Relaxed structures: C2/m SrBi2O4(100) on F-43m BN(110)

1 cell of SrBi2O4(100) on 3 of BN(110), with [010] along [1-1-2]; the film is strained by +3.6% and +1.9% in the plane and −1.8% along its normal. The learned potential PET-MAD placed the film on the substrate, for up to three pairs of terminations. DFT then relaxed up to 6 Å on each side of the interface, with the rest of the substrate held and the rest of the film rigid, and the same atoms of each slab alone.

The interface (33 B, 8 Bi, 33 N, 16 O and 4 Sr atoms), relaxed in r2SCAN+rVV10:
94
Lattice="2.5531 3.6106 0 -5.1061 3.6106 0 0 0 44.8" pbc="T T F"
N -3.83 2.765 6.974
N -1.277 2.765 6.974
N 1.276 2.765 6.974
B -2.554 3.421 7.193
B 0 3.421 7.193
B -2.554 7.031 7.193
N 0 0.923 8.214
B -1.277 1.801 8.196
N -2.553 4.534 8.214
N 0 4.534 8.214
B -3.83 5.412 8.196
B -1.277 5.412 8.196
N -1.277 2.706 9.521
N 1.276 2.706 9.521
B -2.553 3.607 9.537
B 0 3.607 9.537
N -1.277 6.317 9.521
B -2.553 7.217 9.537
N 0 0.903 10.79
B -1.276 1.805 10.79
B 1.277 1.805 10.79
N -2.553 4.513 10.79
N 0 4.513 10.79
B -1.276 5.416 10.79
B 0 0 12.066
N -3.83 2.708 12.066
N -1.276 2.708 12.066
N 1.276 2.708 12.066
B -2.553 3.611 12.066
B 0 3.611 12.066
N 0 0.903 13.343
B -1.276 1.805 13.343
B 1.277 1.805 13.343
N -2.553 4.513 13.343
N 0 4.513 13.343
B -1.276 5.416 13.343
B 0 0 14.619
N -3.83 2.708 14.619
N -1.276 2.708 14.619
N 1.276 2.708 14.619
B -2.553 3.611 14.619
B 0 3.611 14.619
N 0 0.903 15.896
B -1.276 1.805 15.896
B 1.277 1.805 15.896
N -2.553 4.513 15.896
N 0 4.513 15.896
B -1.276 5.416 15.896
B -0.003 3.599 17.147
B -2.55 7.203 17.143
N -3.824 2.706 17.168
N -1.278 2.705 17.166
N 1.274 2.699 17.169
B -2.551 3.615 17.188
N 0.005 0.908 18.459
B -1.273 1.81 18.49
N -2.552 4.525 18.476
N -0.001 4.538 18.465
B -3.817 5.388 18.484
B -1.287 5.408 18.469
B -0.003 3.418 19.463
B -2.567 7.039 19.48
N -3.849 2.745 19.699
N -1.248 2.734 19.708
N 1.272 2.779 19.713
B -2.534 3.577 19.791
O -2.599 4.176 21.12
Bi -1.007 5.374 21.873
Bi 0.561 1.869 22.502
O -2.6 6.429 22.727
O -0.334 3.662 23.47
O -4.085 4.786 24.395
Sr -2.17 3.53 25.138
Sr 1.638 3.451 25.308
O -1.465 5.687 26.072
O -0.548 2.294 26.577
Bi -1.495 5.701 28.09
O 1.842 3.32 28.214
O -3.312 4.267 28.176
Bi 0.05 1.872 28.48
Bi -2.429 3.64 31.337
O -4.172 4.857 31.642
O -1.666 5.805 31.604
Bi 1.67 3.418 31.725
O -1.831 3.218 33.238
O 1.69 3.413 33.739
Sr -1.444 5.64 34.412
Sr -0.258 2.087 34.803
O -3.377 4.298 35.498
O 0.137 4.524 35.945
Bi -3.42 4.325 37.508
O -2.669 6.503 37.525
O -0.068 1.957 37.573
Bi 0.708 4.113 37.838

The strained slab of C2/m SrBi2O4(100) alone (8 Bi, 16 O and 4 Sr atoms), relaxed in r2SCAN+rVV10:
28
Lattice="2.5531 3.6106 0 -5.1061 3.6106 0 0 0 30.24" pbc="T T F"
Bi -0.599 5.07 7.183
O -2.364 3.61 7.475
Bi -4.121 4.852 7.536
O -2.318 6.285 7.523
O -0.007 4.651 9.065
O -4.16 4.88 9.538
Sr -2.173 3.479 10.221
Sr 1.568 3.537 10.625
O -1.562 5.759 11.294
O -0.6 2.353 11.788
Bi -1.548 5.76 13.3
O 1.79 3.379 13.424
O -3.364 4.327 13.387
Bi -0.002 1.931 13.69
Bi -2.481 3.699 16.548
O -1.718 5.864 16.814
O 0.882 1.306 16.852
Bi 1.617 3.478 16.935
O -1.883 3.277 18.448
O 1.638 3.472 18.949
Sr -1.497 5.699 19.622
Sr -0.31 2.147 20.014
O -3.43 4.357 20.709
O 0.085 4.583 21.155
Bi -3.472 4.384 22.718
O -2.721 6.563 22.736
O -0.12 2.016 22.783
Bi 0.656 4.172 23.049
